Relaxed structures from a DFT study of YCp3 adsorbed on bare Cu(111)

They can include metastable forms and reference structures, such as a clean host or a free molecule. Learned potentials proposed many of the starting structures, and made any amorphous part.

A slab (C15Cu64H15Y), relaxed in r2SCAN+rVV10 with the first 32 atoms held:
95
Lattice="10.07 0 0 -5.035 8.7209 0 0 0 27" pbc="T T F"
Cu 0 1.454 5
Cu 2.518 1.454 5
Cu 5.035 1.454 5
Cu 7.553 1.454 5
Cu -1.259 3.634 5
Cu 1.259 3.634 5
Cu 3.776 3.634 5
Cu 6.294 3.634 5
Cu -2.518 5.814 5
Cu 0 5.814 5
Cu 2.518 5.814 5
Cu 5.035 5.814 5
Cu -3.776 7.994 5
Cu -1.259 7.994 5
Cu 1.259 7.994 5
Cu 3.776 7.994 5
Cu 1.259 0.727 7.056
Cu 3.776 0.727 7.056
Cu 6.294 0.727 7.056
Cu 8.811 0.727 7.056
Cu 0 2.907 7.056
Cu 2.518 2.907 7.056
Cu 5.035 2.907 7.056
Cu 7.553 2.907 7.056
Cu -1.259 5.087 7.056
Cu 1.259 5.087 7.056
Cu 3.776 5.087 7.056
Cu 6.294 5.087 7.056
Cu -2.518 7.267 7.056
Cu 0 7.267 7.056
Cu 2.518 7.267 7.056
Cu 5.035 7.267 7.056
Cu 2.475 0.021 9.101
Cu 5 0.022 9.09
Cu 7.513 0.023 9.09
Cu 10.037 0.02 9.101
Cu 1.22 2.204 9.095
Cu 3.743 2.2 9.089
Cu 6.257 2.2 9.09
Cu 8.77 2.2 9.087
Cu -0.035 4.381 9.094
Cu 2.478 4.382 9.096
Cu 4.996 4.386 9.101
Cu 7.517 4.388 9.1
Cu -1.3 6.558 9.1
Cu 1.222 6.566 9.087
Cu 3.742 6.56 9.101
Cu 6.256 6.563 9.14
Cu -0.054 1.5 11.12
Cu 2.473 1.498 11.116
Cu 4.989 1.481 11.132
Cu 7.505 1.482 11.132
Cu 6.246 3.643 11.104
Cu -1.295 3.651 11.121
Cu 1.21 3.663 11.141
Cu 3.717 3.652 11.118
Cu -0.032 5.837 11.12
Cu 2.452 5.839 11.122
Cu -1.289 8.031 11.103
Cu 1.211 8.022 11.132
Cu 3.711 8.032 11.107
Cu -2.54 5.827 11.155
Cu 4.961 5.828 11.152
Cu -3.825 8.053 11.154
H 1.634 0.122 13.719
C 6.764 5.501 13.732
C 5.362 5.767 13.728
C -2.626 6.739 13.719
H -1.555 6.882 13.746
C 5.188 7.172 13.676
H 4.242 7.692 13.686
C -3.602 7.779 13.707
H 7.219 4.521 13.769
H 4.573 5.027 13.751
H -0.923 5.048 15.315
H 9.341 0.483 15.67
H 3.018 6.848 15.684
Y -3.794 6.603 16.144
C -1.403 5.32 16.242
C 3.701 7.206 16.44
C 4.377 8.442 16.433
H -0.593 7.355 16.636
H 7.428 3.53 16.699
C -1.243 6.542 16.93
C -2.322 4.529 16.962
C 4.069 6.514 17.622
C -4.906 8.517 17.611
H 0.743 0.634 17.911
H 3.696 5.547 17.931
C -2.702 5.247 18.124
C -2.036 6.49 18.104
C 4.949 7.337 18.354
H 6.696 4.896 18.893
H -2.105 7.263 18.855
H 5.399 7.096 19.304

A slab (C15Cu64H15Y), relaxed in r2SCAN+rVV10 with the first 32 atoms held:
95
Lattice="10.07 0 0 -5.035 8.7209 0 0 0 27" pbc="T T F"
Cu 0 1.454 5
Cu 2.518 1.454 5
Cu 5.035 1.454 5
Cu 7.553 1.454 5
Cu -1.259 3.634 5
Cu 1.259 3.634 5
Cu 3.776 3.634 5
Cu 6.294 3.634 5
Cu -2.518 5.814 5
Cu 0 5.814 5
Cu 2.518 5.814 5
Cu 5.035 5.814 5
Cu -3.776 7.994 5
Cu -1.259 7.994 5
Cu 1.259 7.994 5
Cu 3.776 7.994 5
Cu 1.259 0.727 7.056
Cu 3.776 0.727 7.056
Cu 6.294 0.727 7.056
Cu 8.811 0.727 7.056
Cu 0 2.907 7.056
Cu 2.518 2.907 7.056
Cu 5.035 2.907 7.056
Cu 7.553 2.907 7.056
Cu -1.259 5.087 7.056
Cu 1.259 5.087 7.056
Cu 3.776 5.087 7.056
Cu 6.294 5.087 7.056
Cu -2.518 7.267 7.056
Cu 0 7.267 7.056
Cu 2.518 7.267 7.056
Cu 5.035 7.267 7.056
Cu 2.481 0.026 9.085
Cu 5.001 0.02 9.102
Cu 7.515 0.015 9.115
Cu 10.03 0.021 9.102
Cu 1.226 2.2 9.088
Cu 3.736 2.2 9.086
Cu 6.255 2.202 9.093
Cu 8.775 2.202 9.096
Cu -0.036 4.381 9.095
Cu 2.48 4.384 9.102
Cu 4.998 4.379 9.09
Cu 7.515 4.382 9.099
Cu -1.297 6.562 9.092
Cu 1.227 6.567 9.116
Cu 3.734 6.566 9.115
Cu 6.259 6.563 9.091
Cu -0.037 1.493 11.118
Cu 2.47 1.481 11.132
Cu 4.976 1.495 11.119
Cu 7.504 1.504 11.109
Cu 1.208 3.65 11.122
Cu 3.734 3.649 11.121
Cu -1.308 3.662 11.14
Cu 6.246 3.662 11.139
Cu -2.566 5.841 11.139
Cu -0.067 5.83 11.109
Cu 2.471 5.814 11.147
Cu 5.008 5.829 11.105
Cu -3.808 8.023 11.116
Cu -1.323 8.023 11.118
Cu 1.186 8.036 11.149
Cu 3.753 8.034 11.15
H 7.535 0.914 13.657
C 1.323 7.745 13.73
C 3.618 7.708 13.723
H 4.653 8.027 13.73
H 0.299 8.097 13.739
C 2.483 8.555 13.664
H 1.089 5.523 13.808
H 3.78 5.48 13.804
C 1.742 6.383 13.765
C 3.155 6.361 13.763
H 2.413 4.106 15.418
H 8.897 1.612 15.619
H 6.212 1.656 15.626
Y 2.471 7.389 16.162
C 2.427 4.681 16.331
C 6.845 1.236 16.394
C 8.254 1.213 16.39
H 4.602 4.902 16.739
H 0.264 4.972 16.761
C 3.579 5.116 17.018
C 1.296 5.154 17.029
C 6.401 0.618 17.591
C 8.685 0.581 17.585
H 9.712 0.435 17.89
H 5.372 0.506 17.902
C 3.16 5.827 18.171
C 1.75 5.851 18.177
C 7.539 0.24 18.335
H 1.123 6.307 18.929
H 3.808 6.263 18.916
H 2.499 8.475 19.297

A slab (C15Cu64H15Y), relaxed in r2SCAN+rVV10 with the first 32 atoms held:
95
Lattice="10.07 0 0 -5.035 8.7209 0 0 0 27" pbc="T T F"
Cu 0 1.454 5
Cu 2.518 1.454 5
Cu 5.035 1.454 5
Cu 7.553 1.454 5
Cu -1.259 3.634 5
Cu 1.259 3.634 5
Cu 3.776 3.634 5
Cu 6.294 3.634 5
Cu -2.518 5.814 5
Cu 0 5.814 5
Cu 2.518 5.814 5
Cu 5.035 5.814 5
Cu -3.776 7.994 5
Cu -1.259 7.994 5
Cu 1.259 7.994 5
Cu 3.776 7.994 5
Cu 1.259 0.727 7.056
Cu 3.776 0.727 7.056
Cu 6.294 0.727 7.056
Cu 8.811 0.727 7.056
Cu 0 2.907 7.056
Cu 2.518 2.907 7.056
Cu 5.035 2.907 7.056
Cu 7.553 2.907 7.056
Cu -1.259 5.087 7.056
Cu 1.259 5.087 7.056
Cu 3.776 5.087 7.056
Cu 6.294 5.087 7.056
Cu -2.518 7.267 7.056
Cu 0 7.267 7.056
Cu 2.518 7.267 7.056
Cu 5.035 7.267 7.056
Cu 2.479 0.025 9.102
Cu 5.001 0.027 9.101
Cu 7.518 0.02 9.093
Cu 10.031 0.021 9.094
Cu 1.226 2.2 9.101
Cu 3.741 2.198 9.14
Cu 6.252 2.197 9.102
Cu 8.775 2.207 9.085
Cu -0.039 4.383 9.089
Cu 2.483 4.38 9.099
Cu 4.995 4.382 9.1
Cu 7.518 4.382 9.09
Cu -1.295 6.56 9.092
Cu 1.219 6.558 9.088
Cu 3.738 6.563 9.097
Cu 6.259 6.559 9.091
Cu -0.064 1.479 11.12
Cu 7.525 1.477 11.116
Cu -1.306 3.662 11.132
Cu 1.195 3.672 11.109
Cu 3.726 3.687 11.143
Cu 6.262 3.672 11.104
Cu -2.563 5.84 11.133
Cu -0.046 5.84 11.133
Cu 2.466 5.852 11.127
Cu 4.989 5.852 11.123
Cu -3.837 8.009 11.116
Cu -1.305 8.002 11.104
Cu 1.229 8.005 11.116
Cu 3.729 8.021 11.14
Cu 2.442 1.471 11.152
Cu 5.02 1.466 11.163
C 3.924 0.878 13.64
H -0.989 8.524 13.61
H 1.697 1.119 13.699
C 2.68 1.573 13.694
H 6.025 1.631 13.719
C 4.965 1.838 13.691
C 2.963 2.962 13.751
C 4.365 3.128 13.79
H 2.23 3.753 13.813
H 4.894 4.071 13.837
H 1.038 8.304 15.102
H 0.773 3.101 15.755
H 2.688 4.967 15.974
Y 3.808 1.861 16.137
C 0.659 8.628 16.06
H -1.068 7.266 16.389
C 1.519 3.16 16.535
H 7.084 1.553 16.609
C 2.527 4.137 16.647
C -0.46 8.092 16.731
C 6.217 0.953 16.848
C 1.651 2.268 17.629
H 1.009 1.423 17.841
C 3.284 3.853 17.812
C 4.43 0.06 17.961
C 5.443 1.038 18.034
H 4.115 4.434 18.188
C 2.723 2.716 18.429
H -1.353 8.581 18.713
H 5.612 1.722 18.852
H 3.07 2.254 19.34

A slab (C15Cu64H15Y), relaxed in r2SCAN+rVV10 with the first 32 atoms held:
95
Lattice="10.07 0 0 -5.035 8.7209 0 0 0 27" pbc="T T F"
Cu 0 1.454 5
Cu 2.518 1.454 5
Cu 5.035 1.454 5
Cu 7.553 1.454 5
Cu -1.259 3.634 5
Cu 1.259 3.634 5
Cu 3.776 3.634 5
Cu 6.294 3.634 5
Cu -2.518 5.814 5
Cu 0 5.814 5
Cu 2.518 5.814 5
Cu 5.035 5.814 5
Cu -3.776 7.994 5
Cu -1.259 7.994 5
Cu 1.259 7.994 5
Cu 3.776 7.994 5
Cu 1.259 0.727 7.056
Cu 3.776 0.727 7.056
Cu 6.294 0.727 7.056
Cu 8.811 0.727 7.056
Cu 0 2.907 7.056
Cu 2.518 2.907 7.056
Cu 5.035 2.907 7.056
Cu 7.553 2.907 7.056
Cu -1.259 5.087 7.056
Cu 1.259 5.087 7.056
Cu 3.776 5.087 7.056
Cu 6.294 5.087 7.056
Cu -2.518 7.267 7.056
Cu 0 7.267 7.056
Cu 2.518 7.267 7.056
Cu 5.035 7.267 7.056
Cu 2.481 0.021 9.097
Cu 4.997 0.021 9.1
Cu 7.515 0.022 9.098
Cu 10.031 0.021 9.098
Cu 1.218 2.201 9.095
Cu 3.738 2.201 9.097
Cu 6.258 2.2 9.094
Cu 8.774 2.201 9.098
Cu -0.038 4.383 9.099
Cu 2.479 4.382 9.098
Cu 4.997 4.382 9.097
Cu 7.514 4.384 9.098
Cu -1.298 6.562 9.098
Cu 1.219 6.561 9.097
Cu 3.738 6.566 9.094
Cu 6.256 6.562 9.1
Cu -0.05 1.481 11.133
Cu 2.466 1.483 11.121
Cu 4.991 1.484 11.122
Cu 7.504 1.479 11.132
Cu -1.311 3.657 11.125
Cu 1.212 3.656 11.122
Cu 3.728 3.661 11.13
Cu 6.245 3.656 11.12
Cu -2.561 5.842 11.133
Cu -0.052 5.846 11.132
Cu 2.471 5.843 11.12
Cu 4.98 5.841 11.119
Cu -3.826 8.028 11.125
Cu -1.31 8.016 11.133
Cu 1.216 8.018 11.127
Cu 3.729 8.023 11.133
H 4.041 0.492 13.347
H 0.777 4.871 13.328
H 6.2 5.571 13.294
H -1.418 3.475 14.045
H 1.306 8.011 14.09
H -3.983 8.138 14.11
C 0.404 4.737 14.339
C 6.268 5.921 14.32
C 4.331 0.233 14.361
C -0.745 3.993 14.717
C -3.874 7.272 14.75
C 0.512 8.333 14.752
Y -1.371 6.523 15.322
H 6.431 4.019 15.448
C 3.588 0.524 15.52
H 2.624 1.008 15.545
C 6.372 5.096 15.455
C 1.025 5.219 15.505
H 1.928 5.808 15.54
C -0.834 4.033 16.122
C -3.796 7.274 16.156
C 0.505 8.233 16.157
C 4.318 0.053 16.631
C 0.246 4.812 16.609
C 6.406 5.931 16.592
H -1.589 3.555 16.725
H 1.291 7.818 16.769
H -3.834 8.144 16.793
H 0.466 5.011 17.649
H 6.468 5.6 17.619
H 4.024 0.14 17.668

The free adsorbate (C15H15Y), relaxed in r2SCAN+rVV10:
31
C15H15Y
Y 0.001 0.001 0
C 1.053 -1.359 2.032
C 1.74 -0.131 2.011
C 2.543 -0.1 0.842
C 2.369 -1.32 0.162
C 1.427 -2.089 0.875
H 0.364 -1.692 2.793
H 1.677 0.649 2.755
H 3.212 0.699 0.553
H 2.849 -1.603 -0.761
H 1.09 -3.083 0.615
C -0.878 -0.83 -2.394
C 0.518 -1.072 -2.383
C 1.175 0.173 -2.382
C 0.185 1.188 -2.393
C -1.078 0.564 -2.43
H -1.653 -1.584 -2.424
H 0.99 -2.043 -2.383
H 2.243 0.331 -2.379
H 0.369 2.254 -2.42
H -2.032 1.066 -2.45
C -1.918 1.817 0.341
C -1.109 1.926 1.5
C -1.289 0.758 2.268
C -2.167 -0.094 1.569
C -2.57 0.569 0.382
H -2.017 2.564 -0.432
H -0.502 2.779 1.772
H -0.814 0.542 3.211
H -2.513 -1.062 1.904
H -3.261 0.186 -0.353

A slab (C15Cu64H15Y), relaxed in rev-vdW-DF2 with the first 32 atoms held:
95
Lattice="10.204 0 0 -5.102 8.8369 0 0 0 27.3591" pbc="T T F"
Cu 0 1.473 5.066
Cu 2.551 1.473 5.066
Cu 5.102 1.473 5.066
Cu 7.653 1.473 5.066
Cu -1.276 3.682 5.066
Cu 1.276 3.682 5.066
Cu 3.826 3.682 5.066
Cu 6.378 3.682 5.066
Cu -2.551 5.891 5.066
Cu 0 5.891 5.066
Cu 2.551 5.891 5.066
Cu 5.102 5.891 5.066
Cu -3.826 8.1 5.066
Cu -1.276 8.1 5.066
Cu 1.276 8.1 5.066
Cu 3.826 8.1 5.066
Cu 1.276 0.737 7.15
Cu 3.826 0.737 7.15
Cu 6.378 0.737 7.15
Cu 8.928 0.737 7.15
Cu 0 2.946 7.15
Cu 2.551 2.946 7.15
Cu 5.102 2.946 7.15
Cu 7.653 2.946 7.15
Cu -1.276 5.155 7.15
Cu 1.276 5.155 7.15
Cu 3.826 5.155 7.15
Cu 6.378 5.155 7.15
Cu -2.551 7.364 7.15
Cu 0 7.364 7.15
Cu 2.552 7.364 7.15
Cu 5.102 7.364 7.15
Cu 2.514 0.02 9.218
Cu 5.07 0.021 9.21
Cu 7.616 0.021 9.21
Cu 10.172 0.019 9.216
Cu 1.24 2.231 9.215
Cu 3.794 2.227 9.21
Cu 6.343 2.227 9.21
Cu 8.892 2.227 9.209
Cu -0.033 4.437 9.214
Cu 2.514 4.438 9.214
Cu 5.066 4.441 9.218
Cu 7.621 4.442 9.217
Cu -1.313 6.644 9.217
Cu 3.794 6.646 9.218
Cu 6.343 6.647 9.248
Cu 1.241 6.651 9.208
Cu -0.047 1.509 11.273
Cu 2.51 1.507 11.27
Cu 5.061 1.496 11.282
Cu 7.61 1.497 11.282
Cu -1.308 3.697 11.271
Cu 1.232 3.707 11.288
Cu 3.775 3.698 11.267
Cu 6.336 3.691 11.252
Cu -2.572 5.904 11.293
Cu -0.031 5.913 11.272
Cu 2.494 5.914 11.271
Cu 5.039 5.906 11.292
Cu -3.87 8.147 11.287
Cu -1.305 8.132 11.255
Cu 1.233 8.125 11.282
Cu 3.77 8.133 11.255
H 7.048 4.436 13.989
H 4.471 5.258 13.957
C 6.711 5.471 13.987
C 5.349 5.904 13.969
C -2.667 6.623 14.023
C 5.344 7.325 13.963
C -3.515 7.773 14.034
H 4.461 7.959 13.963
H -1.58 6.636 14.056
H -3.184 8.811 14.058
H -1.179 4.706 15.585
H 3.097 7.142 15.889
H 9.731 0.526 16.055
Y 6.304 6.533 16.422
C -1.658 4.995 16.517
C 3.794 7.386 16.688
C 4.598 8.546 16.774
H 7.106 3.321 16.867
H -0.642 6.923 17.019
C 7.525 4.276 17.183
C -1.388 6.168 17.262
C 4.05 6.589 17.84
C -4.854 8.471 17.98
H 3.566 5.644 18.082
H 0.939 0.39 18.349
C 7.19 4.985 18.37
C -2.217 6.153 18.42
C 4.988 7.277 18.647
H 6.462 4.671 19.114
H -2.222 6.902 19.208
H 5.378 6.936 19.602

A slab (C15Cu64H15Y), relaxed in vdW-DF2 with the first 32 atoms held:
95
Lattice="10.6168 0 0 -5.3084 9.1944 0 0 0 28.4661" pbc="T T F"
Cu 0 1.533 5.271
Cu 2.655 1.533 5.271
Cu 5.308 1.533 5.271
Cu 7.963 1.533 5.271
Cu -1.327 3.831 5.271
Cu 1.327 3.831 5.271
Cu 3.981 3.831 5.271
Cu 6.636 3.831 5.271
Cu -2.655 6.13 5.271
Cu 0 6.13 5.271
Cu 2.655 6.13 5.271
Cu 5.308 6.13 5.271
Cu -3.981 8.428 5.271
Cu -1.327 8.428 5.271
Cu 1.327 8.428 5.271
Cu 3.981 8.428 5.271
Cu 1.327 0.766 7.439
Cu 3.981 0.766 7.439
Cu 6.636 0.766 7.439
Cu 9.289 0.766 7.439
Cu 0 3.065 7.439
Cu 2.655 3.065 7.439
Cu 5.308 3.065 7.439
Cu 7.963 3.065 7.439
Cu -1.327 5.363 7.439
Cu 1.327 5.363 7.439
Cu 3.981 5.363 7.439
Cu 6.636 5.363 7.439
Cu -2.655 7.662 7.439
Cu 0 7.662 7.439
Cu 2.655 7.662 7.439
Cu 5.308 7.662 7.439
Cu 2.63 0.015 9.586
Cu 5.289 0.015 9.584
Cu 7.938 0.014 9.587
Cu 10.591 0.015 9.586
Cu 1.303 2.314 9.588
Cu 3.959 2.312 9.587
Cu 6.613 2.309 9.586
Cu 9.265 2.311 9.585
Cu -0.022 4.61 9.587
Cu 2.629 4.611 9.59
Cu 5.284 4.61 9.587
Cu 7.94 4.611 9.588
Cu -1.351 6.907 9.587
Cu 1.304 6.911 9.585
Cu 3.955 6.91 9.587
Cu 6.612 6.909 9.6
Cu 5.286 1.545 11.748
Cu 7.94 1.545 11.75
Cu -0.027 1.551 11.745
Cu 2.631 1.552 11.739
Cu -1.346 3.84 11.741
Cu 3.954 3.842 11.743
Cu 6.611 3.836 11.728
Cu -2.67 6.136 11.737
Cu -0.016 6.141 11.74
Cu 2.625 6.143 11.747
Cu 5.27 6.138 11.732
Cu -1.342 8.447 11.722
Cu 1.304 8.441 11.749
Cu 3.952 8.444 11.739
Cu -4.009 8.456 11.73
Cu 1.302 3.845 11.752
H -2.751 4.967 14.815
H -1.7 7.451 14.751
C -3.297 5.893 14.896
C -2.744 7.202 14.863
H 1.58 0.02 14.969
C -3.819 8.137 14.99
H 5.195 5.202 15.075
C 5.903 6.018 15.05
C 5.585 7.402 15.075
H 4.596 7.822 15.166
H -0.684 5.465 16.249
C -1.067 5.685 17.233
H 10.154 0.216 17.349
Y -3.584 6.875 17.434
H 3.678 6.987 17.49
H -0.302 7.748 17.613
H -2.161 3.815 17.775
C -0.884 6.9 17.945
C -1.866 4.823 18.03
C 4.448 7.364 18.146
C 5.06 8.64 18.074
C -4.614 8.738 19.143
C -1.535 6.772 19.21
C -2.142 5.491 19.262
C 5.009 6.668 19.26
H 1.295 0.41 19.381
H 4.721 5.685 19.603
C 5.946 7.531 19.888
H -1.541 7.513 19.994
H -2.692 5.08 20.095
H -4.089 7.301 20.766

The free adsorbate (C15H15Y), relaxed in rev-vdW-DF2:
31
C15H15Y
Y 0 -0.002 0.002
C 1.29 2.291 0.427
C 1.372 1.584 1.648
C 0.065 1.526 2.208
C -0.812 2.223 1.345
C -0.067 2.67 0.229
H 2.116 2.515 -0.243
H 2.272 1.166 2.09
H -0.202 1.071 3.161
H -1.878 2.364 1.498
H -0.453 3.25 -0.608
C -2.161 -0.531 -1.496
C -2.604 0.331 -0.454
C -2.525 -0.381 0.764
C -2.034 -1.685 0.477
C -1.84 -1.782 -0.92
H -2.128 -0.287 -2.557
H -2.949 1.354 -0.58
H -2.799 -0.007 1.747
H -1.885 -2.485 1.201
H -1.48 -2.656 -1.455
C 1.273 -2.268 -0.583
C 2.162 -1.566 0.278
C 2.652 -0.441 -0.425
C 2.034 -0.413 -1.697
C 1.194 -1.557 -1.801
H 0.755 -3.194 -0.344
H 2.456 -1.872 1.28
H 3.358 0.292 -0.043
H 2.212 0.323 -2.479
H 0.604 -1.834 -2.671

The free adsorbate (C15H15Y), relaxed in vdW-DF2:
31
C15H15Y
Y 0.001 -0.001 0.002
C 1.309 2.35 0.463
C 1.382 1.64 1.688
C 0.067 1.585 2.243
C -0.806 2.286 1.372
C -0.051 2.734 0.257
H 2.136 2.577 -0.191
H 2.275 1.231 2.136
H -0.202 1.144 3.192
H -1.864 2.433 1.52
H -0.426 3.319 -0.57
C -2.224 -0.576 -1.502
C -2.669 0.304 -0.469
C -2.59 -0.393 0.762
C -2.095 -1.706 0.495
C -1.9 -1.823 -0.906
H -2.2 -0.353 -2.559
H -3.022 1.314 -0.609
H -2.872 -0.01 1.731
H -1.957 -2.492 1.222
H -1.548 -2.699 -1.426
C 1.319 -2.305 -0.635
C 2.21 -1.615 0.243
C 2.708 -0.477 -0.443
C 2.093 -0.429 -1.722
C 1.246 -1.573 -1.846
H 0.809 -3.23 -0.417
H 2.505 -1.94 1.23
H 3.412 0.239 -0.053
H 2.283 0.306 -2.49
H 0.67 -1.841 -2.718
